Relaxed structures from a DFT study of the etch step (*Si)Si(OH)3 + HCl(g) → *SiH + SiCl(OH)3(g) (HCl breaking the last Si-Si back bond) on Si(111), with one H on each top Si atom

They can include metastable forms, forms that only their symmetry keeps from distorting, and reference structures, such as a clean host or a free molecule. Many lattices were held, and may come from another functional. Learned potentials proposed many of the starting structures, and made any amorphous part.

A slab (20 H, 3 O and 55 Si atoms), relaxed in r2SCAN+rVV10 with the first 27 atoms held:
78
Lattice="11.531 0 0 -5.7655 9.9861 0 0 0 25" pbc="T T F"
H 1.922 1.11 6
H 5.765 1.11 6
H 9.609 1.11 6
H 0 4.438 6
H 3.844 4.438 6
H 7.687 4.438 6
H -1.922 7.767 6
H 1.922 7.767 6
H 5.766 7.767 6
Si 1.922 1.11 7.496
Si 5.765 1.11 7.496
Si 9.609 1.11 7.496
Si 0 4.438 7.496
Si 3.844 4.438 7.496
Si 7.687 4.438 7.496
Si -1.922 7.767 7.496
Si 1.922 7.767 7.496
Si 5.766 7.767 7.496
Si 0 0 8.28
Si 3.844 0 8.28
Si 7.687 0 8.28
Si -1.922 3.329 8.28
Si 1.922 3.329 8.28
Si 5.766 3.329 8.28
Si -3.844 6.657 8.28
Si 0 6.657 8.28
Si 3.844 6.657 8.28
Si -0.001 0.002 10.628
Si 3.843 -0.001 10.626
Si 7.688 0.001 10.63
Si -1.921 3.327 10.628
Si 1.921 3.327 10.63
Si 5.764 3.33 10.628
Si -3.844 6.657 10.625
Si 0 6.657 10.626
Si 3.845 6.657 10.629
Si 0 2.22 11.422
Si 3.843 2.217 11.413
Si 7.687 2.22 11.415
Si -1.922 5.548 11.408
Si 1.921 5.548 11.412
Si 5.769 5.549 11.417
Si -3.845 8.875 11.407
Si 0.001 8.876 11.412
Si 3.845 8.877 11.414
Si 0.001 2.218 13.776
Si 3.834 2.222 13.765
Si 7.691 2.227 13.765
Si -1.919 5.547 13.754
Si 1.923 5.536 13.761
Si 5.767 5.549 13.767
Si -3.846 8.878 13.753
Si -0.004 8.875 13.765
Si 3.85 8.874 13.766
Si 1.921 1.102 14.536
Si 5.764 1.114 14.511
Si 9.607 1.107 14.527
Si -0.005 4.439 14.532
Si 3.848 4.439 14.533
Si 7.693 4.446 14.531
Si -1.928 7.765 14.519
Si 1.923 7.761 14.509
Si 5.773 7.766 14.532
H 1.925 1.072 16.027
H 5.767 1.107 16.014
H 9.597 1.102 16.023
H 7.711 4.445 16.025
H -0.025 4.46 16.025
H -1.926 7.765 16.015
H 1.913 7.765 16.011
H 5.782 7.783 16.024
Si 3.861 4.452 16.867
H 5.41 2.876 17.241
H 3.22 6.573 17.211
O 2.496 3.638 17.28
O 5.214 3.782 17.498
O 3.912 5.964 17.489
H 2.302 3.54 18.218

A slab (20 H, 3 O and 55 Si atoms), relaxed in r2SCAN+rVV10 with the first 27 atoms held:
78
Lattice="11.531 0 0 -5.7655 9.9861 0 0 0 25" pbc="T T F"
H 1.922 1.11 6
H 5.765 1.11 6
H 9.609 1.11 6
H 0 4.438 6
H 3.844 4.438 6
H 7.687 4.438 6
H -1.922 7.767 6
H 1.922 7.767 6
H 5.766 7.767 6
Si 1.922 1.11 7.496
Si 5.765 1.11 7.496
Si 9.609 1.11 7.496
Si 0 4.438 7.496
Si 3.844 4.438 7.496
Si 7.687 4.438 7.496
Si -1.922 7.767 7.496
Si 1.922 7.767 7.496
Si 5.766 7.767 7.496
Si 0 0 8.28
Si 3.844 0 8.28
Si 7.687 0 8.28
Si -1.922 3.329 8.28
Si 1.922 3.329 8.28
Si 5.766 3.329 8.28
Si -3.844 6.657 8.28
Si 0 6.657 8.28
Si 3.844 6.657 8.28
Si 0 0.001 10.629
Si 3.843 0.002 10.627
Si -1.919 3.327 10.629
Si 1.924 3.328 10.631
Si 5.765 3.325 10.628
Si -3.841 6.659 10.626
Si 0.004 6.656 10.626
Si 3.843 6.657 10.629
Si 1.922 9.985 10.628
Si 0.003 2.219 11.419
Si 3.844 2.217 11.421
Si 7.689 2.217 11.413
Si -1.919 5.547 11.408
Si 1.923 5.547 11.419
Si 5.77 5.547 11.405
Si -3.843 8.877 11.411
Si -0.001 8.875 11.407
Si 3.845 8.875 11.415
Si 0.006 2.217 13.771
Si 3.847 2.222 13.773
Si 7.687 2.208 13.764
Si 1.934 5.546 13.771
Si 5.758 5.54 13.751
Si -1.911 5.55 13.758
Si -3.838 8.883 13.761
Si 0.001 8.876 13.753
Si 3.838 8.876 13.768
Si 1.927 1.11 14.541
Si 5.764 1.102 14.531
Si 9.614 1.109 14.529
Si 0.007 4.438 14.527
Si 7.693 4.437 14.497
Si -1.919 7.768 14.521
Si 1.915 7.767 14.529
Si 5.77 7.764 14.503
Si 3.849 4.435 14.552
H 1.922 1.092 16.033
H 5.775 1.086 16.024
H 9.607 1.108 16.025
H -0.016 4.448 16.023
H 7.702 4.447 16.001
H -1.917 7.765 16.016
H 1.9 7.785 16.022
H 5.78 7.761 16.007
Si 3.912 4.481 16.897
H 6.075 3.849 16.978
H 4.4 6.685 17.12
O 5.238 3.692 17.428
O 3.777 6.023 17.437
O 2.651 3.671 17.536
H 1.922 4.206 17.86

A slab (1 Cl, 21 H, 3 O and 55 Si atoms), relaxed in r2SCAN+rVV10 with the first 27 atoms held:
80
Lattice="11.531 0 0 -5.7655 9.9861 0 0 0 27.5" pbc="T T F"
H 1.922 1.11 6
H 5.765 1.11 6
H 9.609 1.11 6
H 0 4.438 6
H 3.844 4.438 6
H 7.687 4.438 6
H -1.922 7.767 6
H 1.922 7.767 6
H 5.766 7.767 6
Si 1.922 1.11 7.496
Si 5.765 1.11 7.496
Si 9.609 1.11 7.496
Si 0 4.438 7.496
Si 3.844 4.438 7.496
Si 7.687 4.438 7.496
Si -1.922 7.767 7.496
Si 1.922 7.767 7.496
Si 5.766 7.767 7.496
Si 0 0 8.28
Si 3.844 0 8.28
Si 7.687 0 8.28
Si -1.922 3.329 8.28
Si 1.922 3.329 8.28
Si 5.766 3.329 8.28
Si -3.844 6.657 8.28
Si 0 6.657 8.28
Si 3.844 6.657 8.28
Si 7.69 0.002 10.628
Si 11.529 0.001 10.628
Si -1.923 3.332 10.627
Si 1.922 3.329 10.628
Si 5.765 3.33 10.63
Si 0 6.654 10.625
Si 3.846 6.655 10.63
Si 7.683 6.655 10.627
Si -1.922 9.984 10.626
Si -0.001 2.221 11.412
Si 3.844 2.215 11.411
Si 7.689 2.221 11.413
Si 1.922 5.547 11.413
Si 5.766 5.546 11.426
Si -1.924 5.552 11.412
Si -3.845 8.874 11.408
Si 0.003 8.874 11.403
Si 3.845 8.874 11.416
Si -0.008 2.226 13.761
Si 3.844 2.225 13.759
Si 7.696 2.227 13.762
Si -1.927 5.543 13.761
Si 1.927 5.533 13.762
Si 5.757 5.535 13.78
Si -3.851 8.868 13.757
Si 0.005 8.877 13.75
Si 3.852 8.873 13.769
Si 1.916 1.107 14.498
Si 5.774 1.111 14.504
Si 9.609 1.107 14.527
Si -0.004 4.444 14.531
Si 7.688 4.44 14.543
Si -1.919 7.77 14.507
Si 1.925 7.759 14.51
Si 5.768 7.756 14.539
Si 3.838 4.429 14.559
H 1.901 1.087 15.999
H 5.793 1.081 15.998
H 9.612 1.111 16.022
H -0.019 4.446 16.024
H 7.712 4.437 16.035
H -1.912 7.784 16.009
H 1.903 7.773 16.012
H 5.778 7.777 16.032
Si 3.793 4.355 16.905
H 2.245 2.719 17.13
H 3.142 6.474 17.244
H -1.645 9.591 17.346
O 2.423 3.621 17.419
O 5.154 3.636 17.446
O 3.834 5.864 17.516
H 5.098 2.701 17.672
Cl 3.957 0.419 18.324

A slab (1 Cl, 21 H, 3 O and 55 Si atoms), relaxed in r2SCAN+rVV10 with the first 27 atoms held:
80
Lattice="11.531 0 0 -5.7655 9.9861 0 0 0 27.5" pbc="T T F"
H 1.922 1.11 6
H 5.765 1.11 6
H 9.609 1.11 6
H 0 4.438 6
H 3.844 4.438 6
H 7.687 4.438 6
H -1.922 7.767 6
H 1.922 7.767 6
H 5.766 7.767 6
Si 1.922 1.11 7.496
Si 5.765 1.11 7.496
Si 9.609 1.11 7.496
Si 0 4.438 7.496
Si 3.844 4.438 7.496
Si 7.687 4.438 7.496
Si -1.922 7.767 7.496
Si 1.922 7.767 7.496
Si 5.766 7.767 7.496
Si 0 0 8.28
Si 3.844 0 8.28
Si 7.687 0 8.28
Si -1.922 3.329 8.28
Si 1.922 3.329 8.28
Si 5.766 3.329 8.28
Si -3.844 6.657 8.28
Si 0 6.657 8.28
Si 3.844 6.657 8.28
Si 1.922 3.329 10.63
Si 5.765 3.325 10.628
Si 9.609 3.326 10.628
Si -3.842 6.655 10.625
Si 0.002 6.655 10.63
Si 3.84 6.655 10.629
Si -5.765 9.984 10.626
Si -1.922 9.984 10.627
Si 1.921 9.984 10.628
Si 0.001 2.216 11.411
Si 3.843 2.216 11.415
Si 7.688 2.217 11.414
Si -1.921 5.545 11.411
Si 1.922 5.545 11.429
Si 5.767 5.546 11.403
Si -3.843 8.872 11.41
Si 0 8.876 11.413
Si 3.845 8.875 11.41
Si 5.771 5.548 13.748
Si 0.002 2.21 13.76
Si 3.843 2.21 13.766
Si 7.688 2.214 13.765
Si -1.923 5.546 13.76
Si 1.923 5.554 13.787
Si -3.842 8.87 13.758
Si 0.003 8.876 13.762
Si 3.845 8.875 13.758
Si 1.921 1.098 14.524
Si 5.767 1.105 14.53
Si 9.611 1.105 14.525
Si -0.004 4.428 14.517
Si 3.854 4.434 14.507
Si 7.687 4.435 14.519
Si -1.918 7.764 14.523
Si 1.926 7.777 14.536
Si 5.765 7.764 14.518
H 1.912 1.076 16.016
H 5.766 1.107 16.025
H 9.615 1.104 16.02
H -0.046 4.402 16.015
H 3.89 4.428 16.001
H 7.676 4.442 16.015
H -1.918 7.76 16.019
H 1.931 7.805 16.027
H 5.763 7.753 16.014
H 0.884 5.425 17.569
H 4.624 5.283 17.765
O 1.746 5.781 17.801
Cl 2.484 2.924 18.357
O 4.229 5.384 18.635
Si 2.685 4.925 18.804
O 2.228 5.187 20.333
H 2.701 4.733 21.034

A slab (1 Cl, 21 H, 3 O and 55 Si atoms), relaxed in r2SCAN+rVV10 with the first 27 atoms held:
80
Lattice="11.531 0 0 -5.7655 9.9861 0 0 0 27.5" pbc="T T F"
H 1.922 1.11 6
H 5.765 1.11 6
H 9.609 1.11 6
H 0 4.438 6
H 3.844 4.438 6
H 7.687 4.438 6
H -1.922 7.767 6
H 1.922 7.767 6
H 5.766 7.767 6
Si 1.922 1.11 7.496
Si 5.765 1.11 7.496
Si 9.609 1.11 7.496
Si 0 4.438 7.496
Si 3.844 4.438 7.496
Si 7.687 4.438 7.496
Si -1.922 7.767 7.496
Si 1.922 7.767 7.496
Si 5.766 7.767 7.496
Si 0 0 8.28
Si 3.844 0 8.28
Si 7.687 0 8.28
Si -1.922 3.329 8.28
Si 1.922 3.329 8.28
Si 5.766 3.329 8.28
Si -3.844 6.657 8.28
Si 0 6.657 8.28
Si 3.844 6.657 8.28
Si 3.844 0 10.625
Si -1.921 3.328 10.628
Si 1.922 3.329 10.628
Si 5.766 3.331 10.629
Si -3.843 6.656 10.626
Si 0 6.659 10.627
Si 3.846 6.657 10.63
Si 1.923 9.985 10.628
Si 5.765 9.984 10.627
Si 0.002 2.217 11.413
Si 3.845 2.217 11.41
Si 7.687 2.218 11.411
Si -1.92 5.548 11.41
Si 1.921 5.549 11.41
Si 5.769 5.549 11.421
Si -3.842 8.875 11.407
Si 0 8.878 11.412
Si 3.844 8.875 11.419
Si 0.003 2.211 13.765
Si 3.836 2.225 13.758
Si 7.692 2.221 13.76
Si 5.766 5.549 13.774
Si -1.925 5.551 13.759
Si 1.928 5.552 13.759
Si -3.843 8.873 13.752
Si 0.001 8.872 13.762
Si 3.845 8.872 13.773
Si 1.925 1.099 14.525
Si 5.763 1.112 14.505
Si 9.61 1.107 14.527
Si 0.002 4.438 14.504
Si 3.844 4.439 14.535
Si 7.692 4.436 14.526
Si -1.923 7.769 14.525
Si 1.921 7.768 14.537
Si 5.772 7.769 14.534
H 1.925 1.084 16.019
H 5.764 1.105 16.009
H 9.608 1.114 16.023
H -0.012 4.444 16.007
H 7.718 4.423 16.019
H -1.926 7.768 16.019
H 1.904 7.768 16.029
H 5.797 7.792 16.027
Si 3.799 4.438 16.873
H 1.615 3.884 17.066
H 5.265 2.735 17.253
O 2.481 3.647 17.415
O 3.864 5.959 17.443
O 5.115 3.655 17.498
H 4.694 6.289 17.81
H 6.343 4.727 18.23
Cl 6.953 5.804 18.655

A slab (1 Cl, 21 H, 3 O and 55 Si atoms), relaxed in r2SCAN+rVV10 with the first 27 atoms held:
80
Lattice="11.531 0 0 -5.7655 9.9861 0 0 0 27.5" pbc="T T F"
H 1.922 1.11 6
H 5.765 1.11 6
H 9.609 1.11 6
H 0 4.438 6
H 3.844 4.438 6
H 7.687 4.438 6
H -1.922 7.767 6
H 1.922 7.767 6
H 5.766 7.767 6
Si 1.922 1.11 7.496
Si 5.765 1.11 7.496
Si 9.609 1.11 7.496
Si 0 4.438 7.496
Si 3.844 4.438 7.496
Si 7.687 4.438 7.496
Si -1.922 7.767 7.496
Si 1.922 7.767 7.496
Si 5.766 7.767 7.496
Si 0 0 8.28
Si 3.844 0 8.28
Si 7.687 0 8.28
Si -1.922 3.329 8.28
Si 1.922 3.329 8.28
Si 5.766 3.329 8.28
Si -3.844 6.657 8.28
Si 0 6.657 8.28
Si 3.844 6.657 8.28
Si 0.001 0.001 10.628
Si 3.841 0.001 10.627
Si -1.919 3.328 10.628
Si 1.921 3.329 10.63
Si 5.764 3.329 10.63
Si -3.842 6.656 10.626
Si -0.001 6.659 10.627
Si 3.847 6.656 10.63
Si 1.922 9.984 10.626
Si 0.001 2.218 11.42
Si 3.842 2.218 11.417
Si 7.688 2.217 11.403
Si -1.92 5.548 11.411
Si 1.922 5.55 11.411
Si 5.771 5.548 11.417
Si -3.843 8.873 11.409
Si -0.002 8.88 11.411
Si 3.845 8.876 11.412
Si 7.694 2.218 13.748
Si 0.005 2.216 13.774
Si 3.832 2.218 13.77
Si -1.916 5.548 13.759
Si 1.921 5.541 13.761
Si 5.773 5.548 13.769
Si -3.845 8.872 13.756
Si -0.012 8.879 13.761
Si 3.855 8.875 13.762
Si 1.919 1.095 14.537
Si 5.768 1.118 14.511
Si 9.609 1.107 14.522
Si -0.001 4.437 14.534
Si 3.85 4.44 14.525
Si 7.7 4.43 14.517
Si -1.927 7.764 14.529
Si 1.92 7.77 14.498
Si 5.771 7.765 14.537
H 1.917 1.061 16.028
H 5.777 1.126 16.013
H 9.596 1.107 16.018
H 7.731 4.396 16.007
H -0.011 4.455 16.028
H -1.918 7.77 16.023
H 1.898 7.786 16.002
H 5.767 7.781 16.029
Si 3.844 4.52 16.857
H 2.982 6.592 17.077
O 2.674 3.473 17.316
H 5.64 3.239 17.369
O 5.304 4.127 17.528
O 3.663 6.026 17.457
H 6.528 5.421 18.008
H 2.421 3.441 18.244
Cl 7.45 6.293 18.302

A slab (1 Cl, 21 H, 3 O and 55 Si atoms), relaxed in r2SCAN+rVV10 with the first 27 atoms held:
80
Lattice="11.531 0 0 -5.7655 9.9861 0 0 0 27.5" pbc="T T F"
H 1.922 1.11 6
H 5.765 1.11 6
H 9.609 1.11 6
H 0 4.438 6
H 3.844 4.438 6
H 7.687 4.438 6
H -1.922 7.767 6
H 1.922 7.767 6
H 5.766 7.767 6
Si 1.922 1.11 7.496
Si 5.765 1.11 7.496
Si 9.609 1.11 7.496
Si 0 4.438 7.496
Si 3.844 4.438 7.496
Si 7.687 4.438 7.496
Si -1.922 7.767 7.496
Si 1.922 7.767 7.496
Si 5.766 7.767 7.496
Si 0 0 8.28
Si 3.844 0 8.28
Si 7.687 0 8.28
Si -1.922 3.329 8.28
Si 1.922 3.329 8.28
Si 5.766 3.329 8.28
Si -3.844 6.657 8.28
Si 0 6.657 8.28
Si 3.844 6.657 8.28
Si 0.002 -0.001 10.627
Si 3.84 0.002 10.627
Si -1.922 3.328 10.628
Si 1.923 3.328 10.629
Si 5.764 3.33 10.63
Si -3.843 6.655 10.629
Si -0.002 6.658 10.627
Si 3.849 6.656 10.629
Si 1.922 9.985 10.625
Si 0 2.218 11.412
Si 3.844 2.219 11.419
Si 7.686 2.216 11.406
Si -1.92 5.546 11.416
Si 1.922 5.549 11.405
Si 5.77 5.548 11.425
Si -3.842 8.873 11.414
Si -0.003 8.878 11.407
Si 3.845 8.877 11.408
Si 0.003 2.212 13.763
Si 3.838 2.222 13.772
Si 7.689 2.217 13.751
Si -1.924 5.547 13.768
Si 1.931 5.543 13.752
Si 5.771 5.548 13.779
Si -3.845 8.868 13.763
Si -0.015 8.881 13.755
Si 3.855 8.878 13.756
Si 1.921 1.097 14.527
Si 5.767 1.113 14.521
Si 9.607 1.109 14.521
Si 0.006 4.436 14.515
Si 3.848 4.44 14.544
Si 7.695 4.425 14.53
Si -1.924 7.764 14.534
Si 1.918 7.774 14.485
Si 5.766 7.767 14.54
H 1.908 1.083 16.02
H 5.774 1.106 16.018
H 9.602 1.108 16.016
H 0.02 4.437 16.017
H 7.731 4.386 16.018
H -1.911 7.774 16.027
H 1.896 7.79 15.988
H 5.754 7.792 16.031
Si 3.806 4.521 16.886
H 3.045 6.654 16.89
H 1.832 3.466 17.253
O 3.603 6.053 17.396
O 2.757 3.434 17.513
O 5.26 4.107 17.536
H 5.358 3.205 17.855
H 6.504 5.407 17.995
Cl 7.416 6.309 18.213

A slab (1 Cl, 21 H, 3 O and 55 Si atoms), relaxed in r2SCAN+rVV10 with the first 27 atoms held:
80
Lattice="11.531 0 0 -5.7655 9.9861 0 0 0 27.5" pbc="T T F"
H 1.922 1.11 6
H 5.765 1.11 6
H 9.609 1.11 6
H 0 4.438 6
H 3.844 4.438 6
H 7.687 4.438 6
H -1.922 7.767 6
H 1.922 7.767 6
H 5.766 7.767 6
Si 1.922 1.11 7.496
Si 5.765 1.11 7.496
Si 9.609 1.11 7.496
Si 0 4.438 7.496
Si 3.844 4.438 7.496
Si 7.687 4.438 7.496
Si -1.922 7.767 7.496
Si 1.922 7.767 7.496
Si 5.766 7.767 7.496
Si 0 0 8.28
Si 3.844 0 8.28
Si 7.687 0 8.28
Si -1.922 3.329 8.28
Si 1.922 3.329 8.28
Si 5.766 3.329 8.28
Si -3.844 6.657 8.28
Si 0 6.657 8.28
Si 3.844 6.657 8.28
Si 0 0.002 10.627
Si 3.844 0 10.627
Si 7.688 -0.001 10.628
Si -1.921 3.328 10.628
Si 1.923 3.327 10.63
Si 5.763 3.328 10.63
Si -3.845 6.657 10.626
Si -0.003 6.656 10.627
Si 3.842 6.657 10.628
Si 0.001 2.22 11.418
Si 3.843 2.215 11.422
Si 7.688 2.22 11.409
Si -1.925 5.547 11.413
Si 1.919 5.547 11.411
Si 5.766 5.548 11.41
Si -3.842 8.876 11.407
Si 0 8.875 11.41
Si 3.846 8.876 11.413
Si 0.003 2.22 13.771
Si 3.842 2.218 13.776
Si 7.688 2.215 13.758
Si -1.919 5.549 13.763
Si 1.92 5.538 13.759
Si 5.755 5.551 13.759
Si -3.841 8.878 13.753
Si -0.005 8.876 13.76
Si 3.851 8.878 13.765
Si 1.92 1.103 14.532
Si 5.771 1.106 14.524
Si 9.61 1.111 14.526
Si -0.003 4.438 14.537
Si 3.842 4.438 14.536
Si 7.682 4.438 14.507
Si -1.925 7.767 14.526
Si 1.923 7.764 14.505
Si 5.774 7.769 14.525
H 1.908 1.068 16.024
H 5.801 1.09 16.016
H 9.602 1.109 16.021
H 7.686 4.438 16.01
H -0.013 4.452 16.029
H -1.926 7.771 16.021
H 1.913 7.771 16.008
H 5.786 7.776 16.019
Si 3.805 4.465 16.874
H 3.227 6.64 17.077
H 6 4 17.275
O 2.499 3.67 17.424
O 3.852 5.997 17.428
O 5.12 3.684 17.507
H 2.603 2.769 17.758
H 4.757 2.061 18.179
Cl 4.093 0.995 18.546

A free molecule (1 Cl, 3 H, 3 O and 1 Si atoms), relaxed in r2SCAN+rVV10:
8
pbc="F F F"
Si -0.002 -0.036 -0.003
O -1.04 0.63 -1.05
H -1.939 0.296 -1.076
O -0.472 0.3 1.508
H 0.029 -0.075 2.235
O 1.476 0.574 -0.251
H 1.912 0.385 -1.085
Cl 0.036 -2.074 -0.277

A free molecule (1 Cl, 3 H, 3 O and 1 Si atoms), relaxed in r2SCAN+rVV10:
8
pbc="F F F"
Si 0.101 -0.05 0.084
O 1.021 0.83 1.076
H 0.601 1.56 1.535
O 1.168 -0.913 -0.77
H 0.854 -1.685 -1.244
O -0.846 0.936 -0.8
H -1.743 0.649 -0.98
Cl -1.156 -1.327 1.099
